Relaxed point defects in NiCa2La2O8 (P21/c)

Each is one defect in a periodic cell, named by the atoms that it adds and removes. Nearby atoms may have rearranged, and its site needn't be the most stable one. Unless it was free, the lattice is the bulk crystal's, which may come from another functional.

Ni in place of one O atom (Ca16La16Ni9O63, charge +2, atomic moments summing to 1.9 μB), loosely relaxed in r2SCAN:
104
Lattice="-3.8319 6.2121 8.5196 3.8319 6.2121 -8.5196 -12.628 0 0.0088" pbc="T T T"
O 2.099 5.982 -7.732
O -4.216 6.137 -7.725
Ca -6.314 6.927 -7.077
Ca 0.045 6.872 -7.14
O -8.107 5.245 -7.025
O -1.78 5.304 -7.029
La -9.454 6.7 -5.523
La -3.113 6.739 -5.508
O -4.716 4.758 -5.211
O 1.573 4.716 -5.147
O -7.169 6.786 -4.572
O -0.844 6.8 -4.514
Ni -10.679 9.273 -4.26
Ni -4.352 9.308 -4.224
O -7.853 5.559 -4.023
O -1.532 5.554 -4.008
O 0.216 3.227 -3.459
O -6.045 3.285 -3.484
O 0.244 9.417 -3.485
O -6.063 9.487 -3.425
O -10.261 7.616 -3.266
O -3.961 7.669 -3.26
Ca -8.089 2.466 -2.952
La -5.58 5.697 -3.018
La 0.69 5.655 -3.008
Ca -1.884 2.384 -2.926
Ca -8.147 8.733 -2.851
Ca -1.845 8.671 -2.852
O -3.63 4.036 -2.763
O -9.989 10.241 -2.76
O -3.657 10.259 -2.726
O -9.976 3.987 -2.629
Ca -8.721 5.735 -1.646
O -6.971 7.178 -1.551
O -0.698 7.121 -1.487
La -11.435 2.321 -1.38
Ca -2.538 5.517 -1.37
La -5.031 2.612 -1.271
La -11.352 8.821 -1.271
La -5.055 8.782 -1.247
O -6.745 4.54 -1.02
O -0.403 10.686 -0.975
O -6.712 10.829 -0.954
O -0.114 4.548 -0.837
O -4.612 6.326 -0.782
O -10.869 6.355 -0.72
O -2.747 2.502 -0.286
O -2.87 8.641 -0.156
O -9.099 8.687 -0.242
Ni -6.333 0.056 0.004
Ni -10.795 4.592 0.032
Ni -6.347 6.166 -0.034
Ni -0.012 6.29 0.029
Ni -0.037 12.346 -0.015
O -3.438 3.739 0.239
O -9.82 9.895 0.305
O -3.562 9.879 0.364
O -9.892 3.091 0.46
O -8.103 5.976 0.715
O -1.674 6.029 0.807
O -12.353 1.557 0.907
O -5.982 7.797 0.934
O -12.276 7.885 0.949
O -5.921 1.693 0.959
La -7.617 3.577 1.242
La -1.231 3.565 1.288
La -1.264 9.809 1.28
La -7.532 9.881 1.262
Ca -3.808 6.861 1.409
Ca -10.021 7.069 1.422
O -5.677 5.204 1.452
O -11.792 5.32 1.506
O -8.892 2.13 2.839
O -2.591 2.123 2.753
Ca -4.462 3.722 2.817
O -8.895 8.417 2.764
O -2.59 8.354 2.797
Ca -10.726 10.043 2.865
Ca -4.431 9.983 2.86
Ca -10.699 3.73 2.968
La -13.277 6.726 3.04
La -6.973 6.703 2.964
O -8.565 4.725 3.316
O -2.267 4.693 3.3
O -6.483 9.132 3.437
O -12.799 2.917 3.466
O -6.503 2.929 3.476
O -12.813 9.146 3.481
O -4.676 6.755 3.893
O -11.013 6.838 4.006
Ni -8.181 9.321 4.248
Ni -14.515 9.285 4.299
O -5.374 5.51 4.384
O -11.681 5.579 4.504
O -14.101 7.601 5.215
O -7.836 7.657 5.189
La -3.199 5.585 5.475
La -9.454 5.704 5.548
O -4.585 7.051 6.964
Ca -12.672 5.574 7.121
O -10.898 7.243 7.051
Ca -6.392 5.519 7.151
O -14.761 6.293 7.73
O -8.455 6.41 7.722

Ni in place of one O atom (Ca16La16Ni9O63, charge +4), loosely relaxed in r2SCAN:
104
Lattice="-3.8319 6.2121 8.5196 3.8319 6.2121 -8.5196 -12.628 0 0.0088" pbc="T T T"
O 2.162 6.038 -7.798
O -4.163 6.107 -7.621
Ca 0.096 6.872 -7.153
O -7.976 5.818 -7.07
O -1.751 5.294 -7.012
Ca -5.882 6.405 -6.22
La -2.992 6.78 -5.454
O 1.492 4.763 -5.332
La -9.515 6.614 -5.347
O -4.853 4.735 -5.179
O -0.826 6.907 -4.487
O -7.289 6.848 -4.297
Ni -4.378 9.326 -4.199
Ni 1.846 9.362 -4.197
O -1.517 5.658 -3.979
O -7.894 5.536 -3.875
O 0.166 3.341 -3.609
O -6.119 3.21 -3.451
O 0.217 9.513 -3.466
O -6.12 9.484 -3.42
O -10.223 7.796 -3.303
O -3.978 7.673 -3.235
La 0.654 5.762 -3.008
Ca -8.189 2.415 -2.918
Ca -1.917 2.515 -2.908
O -10.023 4.115 -2.894
La -5.646 5.644 -2.883
Ca -1.894 8.747 -2.796
O -9.996 10.321 -2.766
O -3.699 4.055 -2.745
O -3.719 10.298 -2.723
Ca -8.126 8.721 -2.595
La -11.462 2.762 -1.576
O -0.67 7.215 -1.509
Ca -8.805 5.542 -1.447
Ca -2.548 5.655 -1.432
O -7.052 7.139 -1.43
La -5.074 2.583 -1.24
La -11.36 8.8 -1.223
La -5.072 8.787 -1.233
O -0.378 10.782 -1.051
O -0.423 4.605 -1.002
O -6.712 4.527 -0.921
O -6.762 10.802 -0.914
O -10.902 6.345 -0.809
O -4.638 6.366 -0.741
O -9.364 3.013 -0.343
O -2.806 8.72 -0.311
O -2.827 2.469 -0.201
O -9.182 8.784 -0.176
Ni -6.325 0.03 0.047
Ni -6.352 6.176 0.039
Ni 0.006 6.237 -0.02
O -3.5 9.958 0.211
O -3.541 3.697 0.317
O -9.879 10.017 0.351
O -10.43 2.98 0.664
O -8.077 5.95 0.8
O -1.711 6.087 0.771
Ni -11.342 1.403 0.907
O -12.217 7.88 0.941
O -5.889 1.673 1.005
O -5.978 7.829 0.989
La -1.283 3.695 1.187
La -1.307 9.81 1.188
La -7.565 3.586 1.31
La -7.543 9.842 1.309
Ca -10.087 6.829 1.386
Ca -3.83 6.824 1.418
O -5.656 5.222 1.521
O -11.946 5.293 1.502
O -12.235 2.281 2.223
O -2.628 8.399 2.663
O -2.491 2.18 2.826
Ca -4.47 3.741 2.817
O -8.923 8.334 2.774
Ca -4.466 9.953 2.777
O -8.863 2.154 2.859
Ca -10.712 3.812 2.94
La -13.301 6.768 2.945
Ca -10.735 9.726 2.893
La -6.996 6.706 3.011
O -8.588 4.732 3.334
O -2.253 4.714 3.308
O -12.864 9.216 3.378
O -6.501 2.963 3.529
O -6.541 9.177 3.477
O -4.686 6.818 3.918
O -11.066 6.801 3.976
Ni -1.944 9.367 4.134
Ni -8.24 9.301 4.281
O -5.331 5.562 4.442
O -11.793 5.585 4.497
O -14.209 7.724 5.124
O -7.838 7.675 5.227
La -3.157 5.747 5.437
La -9.541 5.703 5.571
O -4.573 7.166 6.945
Ca -6.439 5.609 7.051
O -10.916 7.204 7.082
Ca -12.72 5.653 7.31
O -8.477 6.387 7.73
O -14.784 6.686 7.844
Ni -3.905 6.171 8.354

Ni in place of one O atom (Ca16La16Ni9O63, charge -2, atomic moments summing to 1.9 μB), loosely relaxed in r2SCAN:
104
Lattice="-3.8319 6.2121 8.5196 3.8319 6.2121 -8.5196 -12.628 0 0.0088" pbc="T T T"
O 2.109 6.02 -7.732
O -4.224 6.139 -7.698
Ca 0.042 6.879 -7.137
Ca -6.302 6.987 -7.108
O -8.093 5.309 -7.003
O -1.784 5.291 -7.013
La -9.462 6.747 -5.457
La -3.103 6.78 -5.536
O 1.562 4.734 -5.197
O -4.733 4.769 -5.204
O -7.147 6.804 -4.58
O -0.834 6.801 -4.545
Ni -4.375 3.124 -4.253
Ni -4.37 9.322 -4.208
O -7.791 5.532 -4.088
O -1.561 5.573 -4.051
O 0.228 3.21 -3.551
O -6.087 3.282 -3.486
O 0.208 9.442 -3.497
O -6.069 9.465 -3.419
O -3.971 7.66 -3.274
O -10.088 7.358 -3.079
Ca -8.13 2.433 -2.96
La 0.656 5.594 -2.978
La -5.597 5.698 -3.009
Ca -1.862 2.519 -2.802
Ca -1.843 8.688 -2.839
O -9.981 3.975 -2.73
O -3.692 4.061 -2.741
Ca -8.174 8.791 -2.726
O -10.028 10.263 -2.73
O -3.686 10.261 -2.7
Ca -8.798 5.758 -1.688
O -0.651 7.132 -1.555
O -6.97 7.173 -1.528
La -11.449 2.443 -1.365
Ca -2.506 5.562 -1.398
La -11.35 8.754 -1.28
La -5.08 2.595 -1.237
La -5.05 8.774 -1.226
O -0.556 4.269 -1.114
O -6.878 10.576 -1.064
O -6.719 4.571 -0.988
O -0.374 10.722 -0.966
O -4.591 6.351 -0.759
O -10.87 6.163 -0.674
O -2.872 2.446 -0.217
O -9.157 8.654 -0.194
O -2.798 8.695 -0.24
Ni -6.345 0.041 0.012
Ni -6.332 6.2 -0.002
Ni 0.001 6.227 -0.001
Ni -0.024 12.399 -0.005
O -9.635 2.899 0.206
O -3.462 3.763 0.217
Ni -10.527 4.493 0.29
O -9.789 9.948 0.25
O -3.49 9.936 0.272
O -8.075 6.019 0.739
O -1.679 6.081 0.755
O -12.338 1.621 0.93
O -5.946 7.843 0.977
O -12.105 8.042 1.018
O -5.788 1.918 1.092
La -1.259 3.615 1.226
La -7.613 3.624 1.264
La -1.214 9.838 1.26
La -7.542 9.893 1.25
Ca -10.057 7.008 1.445
O -11.846 5.238 1.519
O -5.665 5.263 1.514
Ca -3.768 6.748 1.475
O -2.588 2.155 2.73
O -2.595 8.364 2.719
O -8.913 2.184 2.823
Ca -4.473 3.661 2.763
O -8.903 8.42 2.765
Ca -10.743 10.01 2.809
Ca -4.438 9.964 2.829
La -13.281 6.744 2.96
La -6.989 6.743 3.016
Ca -10.765 3.769 3.054
O -2.46 4.961 3.149
O -8.593 4.76 3.367
O -12.817 2.956 3.504
O -6.524 2.965 3.525
O -12.811 9.154 3.468
O -6.498 9.167 3.481
O -11.003 6.813 4.003
O -4.811 6.872 4.076
Ni -1.914 3.128 4.236
Ni -14.518 9.29 4.241
O -11.723 5.589 4.519
O -5.456 5.583 4.52
O -14.131 7.613 5.168
O -7.849 7.684 5.226
La -3.197 5.623 5.452
La -9.495 5.678 5.604
O -4.577 7.081 6.983
O -10.915 7.221 7.036
Ca -6.375 5.551 7.128
Ca -12.699 5.565 7.154
O -14.762 6.361 7.736
O -8.465 6.377 7.722

Ni in place of one O atom (Ca16La16Ni9O63, charge +3, atomic moments summing to 0.9 μB), loosely relaxed in r2SCAN:
104
Lattice="-3.8319 6.2121 8.5196 3.8319 6.2121 -8.5196 -12.628 0 0.0088" pbc="T T T"
O 2.15 6.041 -7.803
O -4.165 6.104 -7.62
O -7.98 5.812 -7.063
Ca 0.102 6.89 -7.147
O -1.754 5.297 -7.01
Ca -5.888 6.407 -6.223
La -2.985 6.788 -5.451
O 1.498 4.766 -5.335
La -9.521 6.639 -5.349
O -4.846 4.739 -5.181
O -0.819 6.892 -4.503
O -7.276 6.84 -4.304
Ni -4.383 9.322 -4.194
Ni 1.881 9.356 -4.199
O -1.513 5.646 -3.992
O -7.87 5.515 -3.912
O 0.171 3.346 -3.612
O -6.116 3.21 -3.45
O -6.126 9.485 -3.421
O 0.155 9.524 -3.39
O -10.189 7.76 -3.286
O -3.995 7.664 -3.236
La 0.662 5.767 -3.012
Ca -8.192 2.411 -2.921
Ca -1.908 2.512 -2.914
O -10.024 4.117 -2.9
La -5.648 5.645 -2.883
Ca -1.896 8.755 -2.768
O -3.696 4.055 -2.748
O -9.964 10.327 -2.738
O -3.728 10.297 -2.712
Ca -8.14 8.727 -2.6
La -11.459 2.745 -1.574
Ca -8.813 5.546 -1.458
O -0.679 7.194 -1.513
Ca -2.544 5.64 -1.422
O -7.052 7.136 -1.433
La -11.364 8.801 -1.265
La -5.076 2.584 -1.237
La -5.079 8.782 -1.231
O -0.395 10.773 -1.071
O -0.422 4.592 -1.001
O -6.713 4.528 -0.922
O -6.76 10.801 -0.911
O -10.905 6.337 -0.811
O -4.638 6.359 -0.737
O -9.346 3.024 -0.364
O -2.831 8.698 -0.277
O -2.824 2.475 -0.215
O -9.186 8.78 -0.165
Ni -6.326 0.03 0.047
Ni -6.353 6.172 0.04
Ni 0.003 6.23 -0.024
O -3.515 9.948 0.231
O -3.544 3.697 0.31
O -9.888 10.011 0.361
O -10.418 3.002 0.646
O -8.082 5.95 0.799
O -1.712 6.085 0.764
Ni -11.329 1.414 0.909
O -12.229 7.881 0.927
O -5.897 1.671 1.002
O -5.978 7.825 0.989
La -1.295 3.693 1.215
La -1.304 9.821 1.179
La -7.563 3.583 1.308
La -7.541 9.841 1.3
Ca -10.096 6.847 1.371
Ca -3.826 6.811 1.429
O -5.66 5.214 1.528
O -11.946 5.299 1.508
O -12.22 2.292 2.225
O -2.626 8.402 2.659
O -2.498 2.168 2.809
O -8.926 8.343 2.773
Ca -4.459 9.959 2.772
O -8.863 2.154 2.859
Ca -4.455 3.734 2.879
Ca -10.713 3.824 2.936
La -13.309 6.76 2.948
Ca -10.743 9.745 2.895
La -6.992 6.708 3.007
O -8.582 4.732 3.339
O -2.246 4.738 3.298
O -12.861 9.217 3.374
O -6.506 2.958 3.539
O -6.542 9.182 3.471
O -4.689 6.831 3.92
O -11.053 6.814 3.964
Ni -1.94 9.369 4.13
Ni -8.239 9.304 4.28
O -5.344 5.578 4.442
O -11.781 5.598 4.494
O -14.204 7.725 5.122
O -7.838 7.676 5.223
La -3.162 5.703 5.439
La -9.544 5.698 5.571
O -4.573 7.179 6.934
Ca -6.429 5.624 7.046
O -10.915 7.202 7.079
Ca -12.727 5.645 7.297
O -8.477 6.391 7.73
O -14.775 6.686 7.848
Ni -3.909 6.186 8.359

Ni in place of one O atom (Ca16La16Ni9O63, charge +1, atomic moments summing to 2.9 μB), loosely relaxed in r2SCAN:
104
Lattice="-3.8319 6.2121 8.5196 3.8319 6.2121 -8.5196 -12.628 0 0.0088" pbc="T T T"
O 2.114 5.999 -7.731
O -4.227 6.116 -7.72
Ca -6.321 6.942 -7.079
Ca 0.056 6.877 -7.136
O -8.1 5.283 -7.013
O -1.79 5.284 -7.047
La -9.471 6.728 -5.481
La -3.103 6.733 -5.508
O 1.59 4.703 -5.181
O -4.719 4.773 -5.201
O -7.146 6.799 -4.586
O -0.806 6.769 -4.583
Ni -4.358 3.126 -4.262
Ni -4.349 9.301 -4.211
O -7.797 5.538 -4.077
O -1.507 5.527 -4.086
O 0.241 3.208 -3.491
O -6.059 3.29 -3.477
O 0.232 9.438 -3.472
O -6.063 9.468 -3.407
O -3.948 7.654 -3.25
O -10.086 7.353 -3.093
Ca -8.104 2.425 -2.986
La 0.696 5.615 -3.024
La -5.582 5.708 -2.999
Ca -1.871 2.427 -2.905
O -3.65 4.051 -2.757
Ca -8.181 8.732 -2.828
Ca -1.841 8.692 -2.827
O -9.954 3.956 -2.687
O -9.998 10.253 -2.732
O -3.663 10.254 -2.711
Ca -8.749 5.772 -1.763
O -0.656 7.113 -1.532
O -6.969 7.186 -1.529
La -11.445 2.416 -1.351
Ca -2.535 5.541 -1.387
La -5.056 2.599 -1.273
La -11.338 8.763 -1.321
La -5.041 8.78 -1.217
O -0.372 4.517 -0.965
O -6.735 4.558 -1.002
O -0.363 10.716 -0.972
O -6.736 10.814 -0.954
O -10.87 6.189 -0.687
O -4.617 6.338 -0.75
O -2.812 2.471 -0.26
O -9.127 8.665 -0.213
O -2.827 8.655 -0.193
Ni -6.345 0.038 -0.002
Ni -6.357 6.177 -0.014
Ni -0.028 6.198 -0.03
Ni -0.022 12.387 -0.008
O -3.496 3.718 0.249
Ni -10.473 4.629 0.217
O -9.873 9.857 0.338
O -3.503 9.904 0.318
O -9.811 3.025 0.43
O -8.127 5.979 0.725
O -1.676 6.038 0.761
O -12.353 1.601 0.928
O -12.255 7.818 0.9
O -5.937 1.674 0.953
O -5.978 7.812 0.966
La -7.557 3.597 1.277
La -1.277 3.583 1.272
La -1.228 9.823 1.257
La -7.547 9.883 1.267
O -11.828 5.225 1.454
O -5.686 5.222 1.494
Ca -3.78 6.775 1.475
Ca -10.048 7.111 1.451
O -2.599 2.147 2.743
O -8.885 2.139 2.838
Ca -4.437 3.727 2.849
O -8.904 8.433 2.779
O -2.577 8.351 2.756
Ca -4.412 9.964 2.829
Ca -10.73 10.079 2.871
Ca -10.729 3.72 3.012
La -13.304 6.7 2.993
La -6.989 6.723 2.988
O -2.431 4.942 3.17
O -8.563 4.716 3.341
O -12.794 9.12 3.441
O -6.494 9.159 3.445
O -12.814 2.947 3.473
O -6.494 2.928 3.494
O -10.987 6.813 3.956
O -4.781 6.839 4.018
Ni -14.525 3.112 4.247
Ni -14.499 9.269 4.265
O -11.675 5.57 4.469
O -5.429 5.558 4.483
O -14.109 7.601 5.201
O -7.843 7.675 5.203
La -3.178 5.631 5.462
La -9.465 5.684 5.557
O -4.563 7.095 6.979
O -10.911 7.223 7.036
Ca -6.363 5.542 7.141
Ca -12.703 5.585 7.124
O -14.752 6.369 7.738
O -8.466 6.39 7.716

Ni in place of one O atom (Ca16La16Ni9O63, charge -1, atomic moments summing to 2.9 μB), loosely relaxed in r2SCAN:
104
Lattice="-3.8319 6.2121 8.5196 3.8319 6.2121 -8.5196 -12.628 0 0.0088" pbc="T T T"
O 2.112 6.016 -7.727
O -4.226 6.135 -7.705
Ca 0.042 6.875 -7.139
Ca -6.296 6.981 -7.11
O -8.097 5.299 -7.007
O -1.786 5.292 -7.015
La -9.45 6.745 -5.459
La -3.098 6.778 -5.533
O 1.567 4.727 -5.199
O -4.723 4.774 -5.197
O -7.132 6.794 -4.59
O -0.839 6.806 -4.528
Ni -4.373 3.123 -4.257
Ni -4.368 9.32 -4.208
O -7.79 5.538 -4.077
O -1.555 5.571 -4.033
O 0.22 3.232 -3.512
O -6.076 3.291 -3.476
O 0.208 9.436 -3.486
O -6.067 9.462 -3.421
O -3.967 7.662 -3.267
O -10.084 7.366 -3.075
Ca -8.117 2.432 -2.97
La 0.69 5.626 -3.006
La -5.586 5.704 -2.998
Ca -1.886 2.44 -2.875
O -3.668 4.049 -2.751
Ca -1.853 8.694 -2.835
O -9.968 3.975 -2.733
Ca -8.168 8.803 -2.722
O -10.032 10.27 -2.724
O -3.686 10.263 -2.699
Ca -8.778 5.757 -1.69
O -0.65 7.128 -1.533
O -6.97 7.18 -1.527
La -11.437 2.444 -1.354
Ca -2.525 5.557 -1.406
La -11.342 8.754 -1.303
La -5.066 2.599 -1.242
La -5.06 8.786 -1.222
O -6.9 10.57 -1.068
O -0.399 4.509 -0.978
O -6.714 4.573 -0.991
O -0.374 10.723 -0.961
O -4.593 6.357 -0.759
O -10.868 6.175 -0.668
O -2.791 2.489 -0.295
O -9.186 8.643 -0.162
O -2.805 8.69 -0.224
Ni -6.345 0.043 0.008
Ni -6.335 6.2 -0.005
Ni -0.012 6.199 -0.015
Ni -0.024 12.4 -0.003
O -9.647 2.913 0.216
O -3.428 3.774 0.172
Ni -10.527 4.512 0.286
O -9.874 9.893 0.329
O -3.49 9.935 0.287
O -8.08 6.017 0.737
O -1.684 6.062 0.758
O -12.337 1.622 0.932
O -12.241 7.833 0.919
O -5.955 7.841 0.972
O -5.772 1.921 1.087
La -7.554 9.892 1.248
La -7.599 3.619 1.262
La -1.273 3.604 1.264
La -1.232 9.84 1.258
O -11.849 5.234 1.483
O -5.66 5.262 1.506
Ca -3.785 6.768 1.47
Ca -10.054 7.017 1.451
O -2.592 2.146 2.736
O -2.606 8.366 2.735
O -8.906 2.175 2.824
Ca -4.482 3.662 2.772
O -8.919 8.429 2.769
Ca -4.446 9.975 2.835
Ca -10.723 10.07 2.86
La -13.31 6.719 2.983
La -7 6.735 2.996
Ca -10.751 3.743 3.051
O -2.46 4.948 3.155
O -8.593 4.753 3.363
O -12.805 9.136 3.437
O -12.82 2.959 3.504
O -6.522 2.963 3.529
O -6.505 9.157 3.46
O -11.008 6.812 3.98
O -4.811 6.867 4.058
Ni -1.915 3.126 4.242
Ni -14.518 9.289 4.247
O -11.715 5.581 4.496
O -5.461 5.585 4.515
O -14.133 7.62 5.18
O -7.858 7.674 5.209
La -3.211 5.626 5.459
La -9.498 5.676 5.596
O -4.575 7.093 6.988
O -10.913 7.222 7.029
Ca -12.698 5.584 7.147
Ca -6.38 5.551 7.135
O -14.764 6.367 7.734
O -8.463 6.383 7.72

O in place of one Ca atom (Ca15La16Ni8O65, charge -2), loosely relaxed in r2SCAN:
104
Lattice="-3.8319 6.2121 8.5196 3.8319 6.2121 -8.5196 -12.628 0 0.0088" pbc="T T T"
O 2.044 6.019 -7.758
O -4.062 6.002 -7.712
O -1.709 5.252 -7.056
Ca 0.052 6.887 -7.148
O -8.236 5.231 -7.019
La -3.165 6.704 -5.592
La -9.386 6.759 -5.542
O -5.539 7.06 -5.54
O -4.708 4.668 -5.203
O 1.53 4.73 -5.209
O -0.872 6.823 -4.533
Ni -4.378 9.317 -4.237
O -1.573 5.578 -4.045
O -7.62 6.934 -3.976
O -8.076 5.535 -3.766
O 0.212 3.218 -3.466
O -6.106 3.297 -3.523
O -6.108 9.442 -3.465
O 0.188 9.5 -3.486
O -10.396 7.727 -3.286
O -3.976 7.689 -3.288
La -5.698 5.767 -3.102
La 0.677 5.664 -3.018
Ca -1.865 2.435 -2.882
Ca -8.174 2.49 -2.905
Ca -1.855 8.646 -2.899
O -10.057 4.003 -2.753
O -3.684 4.029 -2.781
O -3.677 10.269 -2.757
Ca -8.239 8.783 -2.733
O -10.045 10.319 -2.728
O -0.717 7.144 -1.533
Ca -8.832 5.52 -1.416
Ca -2.552 5.548 -1.438
O -7.003 7.169 -1.447
La -5.068 2.589 -1.322
La -11.407 8.806 -1.268
La -5.054 8.782 -1.267
La -11.338 2.524 -1.185
O -6.65 4.591 -0.961
O -0.397 4.557 -0.989
O -0.431 10.746 -0.978
O -6.699 10.753 -0.976
O -10.917 6.372 -0.82
O -4.604 6.373 -0.828
O -8.916 2.635 -0.527
O -2.837 2.498 -0.275
O -9.152 8.714 -0.259
O -2.842 8.651 -0.231
Ni -6.292 6.215 -0.004
Ni 0 6.194 -0.04
O -9.693 3.756 0.122
O -3.533 3.738 0.233
O -3.542 9.881 0.298
O -9.825 9.953 0.276
O -8.007 6.041 0.793
O -1.705 6.047 0.759
O -5.912 1.647 0.901
O -12.458 1.67 0.899
O -12.245 7.838 0.933
O -5.904 7.851 0.962
La -7.507 3.626 1.196
La -1.278 3.628 1.245
La -7.537 9.818 1.253
La -1.279 9.843 1.263
O -11.91 5.229 1.448
Ca -10.099 6.85 1.382
Ca -3.772 6.856 1.38
O -5.589 5.25 1.502
O -8.933 8.372 2.718
Ca -10.712 10.08 2.739
O -8.961 2.2 2.775
O -2.623 2.174 2.754
O -2.624 8.34 2.755
Ca -4.435 9.954 2.849
Ca -10.809 3.704 2.853
Ca -4.452 3.766 2.86
La -13.275 6.727 2.975
La -6.986 6.719 2.978
O -8.62 4.688 3.263
O -2.316 4.779 3.282
O -6.522 2.937 3.444
O -12.851 2.976 3.496
O -12.815 9.149 3.452
O -6.505 9.123 3.45
O -10.961 6.779 3.851
O -4.755 6.824 3.972
Ni -8.22 9.295 4.236
Ni -1.935 3.129 4.26
O -11.641 5.52 4.325
Ni -1.917 9.289 4.257
O -5.429 5.571 4.475
O -14.129 7.643 5.205
O -7.856 7.628 5.193
La -9.511 5.66 5.511
La -3.191 5.708 5.506
O -10.861 7.119 6.967
O -4.614 7.135 6.981
Ca -6.378 5.555 7.091
Ca -12.802 5.696 7.395
O -14.884 6.386 7.67
O -8.411 6.383 7.664
Ni -10.104 6.181 8.481
Ni -3.91 6.212 8.507

O in place of one Ca atom (Ca15La16Ni8O65, charge -1, atomic moments summing to 0.9 μB), loosely relaxed in r2SCAN:
104
Lattice="-3.8319 6.2121 8.5196 3.8319 6.2121 -8.5196 -12.628 0 0.0088" pbc="T T T"
O 2.049 6.019 -7.769
O -4.073 6.009 -7.673
Ca 0.062 6.865 -7.142
O -8.239 5.229 -7.04
O -1.717 5.248 -7.028
La -3.149 6.669 -5.565
La -9.4 6.775 -5.597
O -5.699 7.131 -5.598
O -4.703 4.677 -5.172
O 1.532 4.748 -5.228
O -0.902 6.825 -4.525
Ni -4.397 9.314 -4.23
O -7.453 6.933 -4.107
O -1.585 5.576 -4.025
O -7.947 5.598 -3.906
O 0.229 3.242 -3.464
O -6.099 3.28 -3.494
O -6.114 9.464 -3.451
O 0.195 9.477 -3.49
O -10.352 7.708 -3.298
O -4.019 7.669 -3.308
La -5.637 5.686 -3
La 0.681 5.667 -3.022
Ca -1.848 2.443 -2.873
Ca -8.171 2.468 -2.91
Ca -1.858 8.632 -2.893
O -10.016 4.049 -2.785
O -3.678 4.02 -2.753
Ca -8.236 8.776 -2.752
O -3.683 10.248 -2.772
O -10.039 10.304 -2.732
O -0.71 7.148 -1.536
O -7.012 7.151 -1.468
Ca -8.838 5.52 -1.41
Ca -2.521 5.547 -1.41
La -5.06 2.55 -1.296
La -11.406 8.814 -1.27
La -5.067 8.772 -1.256
La -11.335 2.524 -1.2
O -0.385 4.562 -0.981
O -6.709 10.749 -0.95
O -0.43 10.741 -0.996
O -6.652 4.576 -0.95
O -10.918 6.382 -0.823
O -4.601 6.362 -0.805
O -8.927 2.648 -0.524
O -2.837 2.49 -0.262
O -9.142 8.707 -0.252
O -2.845 8.65 -0.246
Ni -6.302 6.204 0.004
Ni 0 6.208 -0.037
Ni -6.276 12.389 -0.011
O -9.696 3.777 0.115
O -3.536 3.73 0.243
O -9.821 9.942 0.284
O -3.54 9.884 0.28
O -8.017 6.037 0.795
O -1.703 6.054 0.769
O -5.909 1.635 0.929
O -12.477 1.679 0.864
O -12.253 7.854 0.925
O -5.919 7.841 0.962
La -7.517 3.621 1.191
La -1.28 3.636 1.237
La -1.27 9.847 1.246
La -7.534 9.815 1.268
Ca -3.776 6.848 1.397
Ca -10.109 6.889 1.371
O -5.609 5.244 1.505
O -11.916 5.259 1.453
O -2.617 2.163 2.746
O -8.933 8.379 2.736
O -2.616 8.354 2.748
Ca -10.719 10.096 2.749
O -9.085 2.207 2.787
Ca -4.451 3.75 2.857
Ca -10.85 3.809 2.87
Ca -4.427 9.945 2.862
La -6.989 6.716 2.992
La -13.279 6.754 2.971
O -8.621 4.677 3.27
O -2.31 4.768 3.278
O -6.561 2.9 3.428
O -12.808 9.165 3.441
O -12.847 2.977 3.479
O -6.504 9.115 3.466
O -10.969 6.786 3.873
O -4.744 6.802 3.952
Ni -1.924 3.118 4.251
Ni -14.532 9.311 4.256
Ni -8.216 9.289 4.255
O -11.676 5.55 4.37
O -5.417 5.549 4.459
O -7.846 7.621 5.206
O -14.13 7.664 5.195
La -9.522 5.67 5.531
La -3.18 5.694 5.499
O -10.865 7.119 7.001
O -4.609 7.127 6.957
Ca -6.371 5.556 7.085
Ca -12.805 5.676 7.411
O -14.887 6.381 7.644
O -8.417 6.36 7.681
Ni -3.906 6.212 8.486
